Relaxed crystal structures

Li2HgSI2 (Cmc21), relaxed in r2SCAN+rVV10:
{"group": "Cmc2_1", "cell": {"a": 13.429, "b": 7.39, "c": 7.089}, "sites": [["Li", "8b", 0.1614, 0.1568, 0], ["Hg", "4a", 0, 0.4749, 0.362], ["S", "4a", 0, 0.29, 0.0899], ["I", "8b", 0.1599, 0.1994, 0.6077]]}

Li2TiS3 (C2/m), relaxed in r2SCAN+rVV10:
{"group": "C2/m", "cell": {"a": 6.149, "b": 10.652, "c": 6.279, "beta": 109.22}, "sites": [["Ti", "4g", 0, 0.168, 0], ["Li", "2b", 0, 0.5, 0], ["Li", "2c", 0, 0, 0.5], ["Li", "4h", 0, 0.6623, 0.5], ["S", "4i", 0.2271, 0, 0.2353], ["S", "8j", 0.2543, 0.3242, 0.2341]]}

Li5PS (P63/mmc), relaxed in r2SCAN+rVV10:
{"group": "P6_3/mmc", "cell": {"a": 4.133, "c": 14.198}, "sites": [["S", "2a", 0, 0, 0], ["P", "2c", "1/3", "2/3", 0.25], ["Li", "2d", "2/3", "1/3", 0.25], ["Li", "4e", 0, 0, 0.1655], ["Li", "4f", "1/3", "2/3", 0.0615]]}

Li5NS (P63/mmc), relaxed in r2SCAN+rVV10:
{"group": "P6_3/mmc", "cell": {"a": 3.693, "c": 13.257}, "sites": [["S", "2a", 0, 0, 0], ["N", "2c", "1/3", "2/3", 0.25], ["Li", "2d", "2/3", "1/3", 0.25], ["Li", "4e", 0, 0, 0.1724], ["Li", "4f", "1/3", "2/3", 0.0781]]}

Li5NS (P4/mmm), relaxed in r2SCAN+rVV10:
{"group": "P4/mmm", "cell": {"a": 3.594, "c": 5.776}, "sites": [["Li", "1a", 0, 0, 0], ["Li", "4i", 0, 0.5, 0.319], ["N", "1b", 0, 0, 0.5], ["S", "1c", 0.5, 0.5, 0]]}

Li7ONS (I4mm), relaxed in r2SCAN+rVV10:
{"group": "I4mm", "cell": {"a": 3.518, "c": 16.203}, "sites": [["S", "2a", 0, 0, 0], ["Li", "2a", 0, 0, 0.5159], ["N", "2a", 0, 0, 0.6774], ["O", "2a", 0, 0, 0.3398], ["Li", "4b", 0, 0.5, 0.1217], ["Li", "4b", 0, 0.5, 0.2511], ["Li", "4b", 0, 0.5, 0.3924]]}

Li6CS (P4/mmm), relaxed in r2SCAN+rVV10:
{"group": "P4/mmm", "cell": {"a": 3.864, "c": 5.733}, "sites": [["Li", "1a", 0, 0, 0], ["Li", "4i", 0, 0.5, 0.2882], ["C", "1b", 0, 0, 0.5], ["S", "1c", 0.5, 0.5, 0], ["Li", "1d", 0.5, 0.5, 0.5]]}

Li5CCl (P4/mmm), relaxed in r2SCAN+rVV10:
{"group": "P4/mmm", "cell": {"a": 3.826, "c": 6.121}, "sites": [["Li", "1a", 0, 0, 0], ["Li", "4i", 0, 0.5, 0.3363], ["C", "1b", 0, 0, 0.5], ["Cl", "1c", 0.5, 0.5, 0]]}

Li13N3S2 (Amm2), relaxed in r2SCAN+rVV10:
{"group": "Amm2", "cell": {"a": 3.659, "b": 3.606, "c": 29.21}, "sites": [["Li", "2a", 0, 0, 0], ["Li", "2a", 0, 0, 0.0683], ["Li", "2a", 0, 0, 0.1863], ["Li", "2a", 0, 0, 0.2577], ["Li", "2a", 0, 0, 0.3862], ["Li", "2a", 0, 0, 0.46], ["Li", "2a", 0, 0, 0.6168], ["Li", "2a", 0, 0, 0.8136], ["Li", "2b", 0.5, 0, 0.5444], ["Li", "2b", 0.5, 0, 0.6857], ["Li", "2b", 0.5, 0, 0.7575], ["Li", "2b", 0.5, 0, 0.8796], ["Li", "2b", 0.5, 0, 0.9502], ["N", "2a", 0, 0, 0.5293], ["N", "2a", 0, 0, 0.7268], ["N", "2a", 0, 0, 0.9238], ["S", "2b", 0.5, 0, 0.1263], ["S", "2b", 0.5, 0, 0.3228]]}

Li5NS (I41md), relaxed in r2SCAN+rVV10:
{"group": "I4_1md", "cell": {"a": 5.404, "c": 10.158}, "sites": [["N", "4a", 0, 0, 0], ["S", "4a", 0, 0, 0.4782], ["Li", "4a", 0, 0, 0.2429], ["Li", "16c", 0.2068, 0.2799, 0.1105]]}

Li5NS (P-6m2), relaxed in r2SCAN+rVV10:
{"group": "P-6m2", "cell": {"a": 3.797, "c": 6.963}, "sites": [["Li", "1a", 0, 0, 0], ["Li", "1b", 0, 0, 0.5], ["Li", "1c", "1/3", "2/3", 0], ["Li", "2i", "2/3", "1/3", 0.2719], ["N", "1e", "2/3", "1/3", 0], ["S", "1d", "1/3", "2/3", 0.5]]}
